Relaxed crystal structures

Ag3I2Cl (Imm2), relaxed in r2SCAN+rVV10:
{"group": "Imm2", "cell": {"a": 4.621, "b": 13.838, "c": 5.863}, "sites": [["Ag", "2a", 0, 0, 0], ["Ag", "4d", 0, 0.3378, 0.076], ["I", "4d", 0, 0.1597, 0.3009], ["Cl", "2b", 0, 0.5, 0.2997]]}

ICl3 (P-1), relaxed in r2SCAN+rVV10:
{"group": "P-1", "cell": {"a": 5.681, "b": 10.844, "c": 5.412, "alpha": 131.61, "beta": 80.84, "gamma": 108.34}, "sites": [["I", "2i", -0.0014, 0.1859, 0.0037], ["Cl", "2i", 0.2934, 0.14, 0.2697], ["Cl", "2i", 0.2742, 0.462, 0.2471], ["Cl", "2i", 0.2759, 0.7951, 0.2543]]}

I3Cl (Pmmn), relaxed in r2SCAN+rVV10:
{"group": "Pmmn", "origin": 1, "cell": {"a": 6.972, "b": 8.841, "c": 4.84}, "sites": [["I", "2a", 0, 0, 0.9059], ["I", "4e", 0, 0.255, 0.2591], ["Cl", "2b", 0, 0.5, 0.5872]]}

Si2ICl (P3m1), relaxed in r2SCAN+rVV10:
{"group": "P3m1", "cell": {"a": 3.952, "c": 8.268}, "sites": [["Si", "1b", "1/3", "2/3", 0.083], ["Si", "1c", "2/3", "1/3", -0.0024], ["I", "1b", "1/3", "2/3", 0.379], ["Cl", "1c", "2/3", "1/3", 0.7459]]}

Si6ICl2 (C2/m), relaxed in r2SCAN+rVV10:
{"group": "C2/m", "cell": {"a": 6.694, "b": 11.614, "c": 11.536, "beta": 95.38}, "sites": [["Si", "4i", 0.0161, 0, 0.1026], ["Si", "8j", 0.0168, 0.3336, 0.1024], ["Si", "4i", 0.6939, 0, 0.1692], ["Si", "8j", 0.6938, 0.3331, 0.1685], ["I", "4i", 0.728, 0, 0.3828], ["Cl", "8j", 0.7226, 0.3315, 0.3483]]}

SiICl (C2/m), relaxed in r2SCAN+rVV10:
{"group": "C2/m", "cell": {"a": 13.548, "b": 4.035, "c": 7.158, "beta": 93.98}, "sites": [["Si", "4i", 0.241, 0, 0.0846], ["I", "4i", 0.3666, 0, 0.347], ["Cl", "4i", 0.1007, 0, 0.1767]]}

SiICl (C2/m), relaxed in r2SCAN:
{"group": "C2/m", "cell": {"a": 14.069, "b": 4.066, "c": 7.426, "beta": 95.28}, "sites": [["Si", "4i", 0.242, 0, 0.0814], ["I", "4i", 0.3646, 0, 0.3375], ["Cl", "4i", 0.1076, 0, 0.1693]]}

GeICl (P21/m), relaxed in r2SCAN:
{"group": "P2_1/m", "cell": {"a": 6.898, "b": 4.266, "c": 7.599, "beta": 84.07}, "sites": [["Ge", "2e", 0.0908, 0.25, 0.9697], ["I", "2e", 0.2373, 0.25, 0.6526], ["Cl", "2e", 0.3167, 0.25, 0.1471]]}

Ge2ICl3 (Pm), relaxed in r2SCAN:
{"group": "Pm", "cell": {"a": 6.899, "b": 4.243, "c": 7.359, "beta": 89.87}, "sites": [["Ge", "1a", 0.094, 0, 0.9687], ["Ge", "1b", 0.9163, 0.5, 0.0217], ["I", "1a", 0.2086, 0, 0.6453], ["Cl", "1a", 0.3373, 0, 0.1533], ["Cl", "1b", 0.6768, 0.5, 0.8352], ["Cl", "1b", 0.804, 0.5, 0.2946]]}

Ge2ICl3 (Cm), relaxed in r2SCAN:
{"group": "Cm", "cell": {"a": 13.93, "b": 4.241, "c": 7.315, "beta": 90.49}, "sites": [["Ge", "2a", 0.2407, 0, 0.0869], ["Ge", "2a", 0.7585, 0, 0.9146], ["I", "2a", 0.3606, 0, 0.344], ["Cl", "2a", 0.0973, 0, 0.1948], ["Cl", "2a", 0.9019, 0, 0.8067], ["Cl", "2a", 0.6579, 0, 0.6895]]}

Ge2ICl3 (Cm), relaxed in r2SCAN+rVV10:
{"group": "Cm", "cell": {"a": 13.368, "b": 4.204, "c": 6.958, "beta": 90.48}, "sites": [["Ge", "2a", 0.2404, 0, 0.0898], ["Ge", "2a", 0.759, 0, 0.9086], ["I", "2a", 0.3665, 0, 0.3565], ["Cl", "2a", 0.0922, 0, 0.2078], ["Cl", "2a", 0.9107, 0, 0.8055], ["Cl", "2a", 0.6559, 0, 0.6692]]}

Ge2ICl3 (P21/m), relaxed in r2SCAN+rVV10:
{"group": "P2_1/m", "cell": {"a": 8.409, "b": 3.937, "c": 10.261, "beta": 92.43}, "sites": [["Ge", "2e", 0.0861, 0.25, 0.1599], ["Cl", "2e", 0.8403, 0.25, 0.044], ["I", "2e", 0.0269, 0.25, 0.6701], ["Ge", "2e", 0.5847, 0.25, 0.3377], ["Cl", "2e", 0.3451, 0.25, 0.4415], ["Cl", "2e", 0.5112, 0.25, 0.8001]]}

Ge2ICl3 (Pm), relaxed in r2SCAN+rVV10:
{"group": "Pm", "cell": {"a": 7.729, "b": 3.969, "c": 5.718, "beta": 89.06}, "sites": [["Ge", "1a", 0, 0, 0], ["Ge", "1b", 0.5512, 0.5, 0.0175], ["I", "1a", 0.3963, 0, 0.3093], ["Cl", "1b", 0.7978, 0.5, 0.2504], ["Cl", "1a", 0.7622, 0, 0.7562], ["Cl", "1b", 0.1334, 0.5, 0.7759]]}
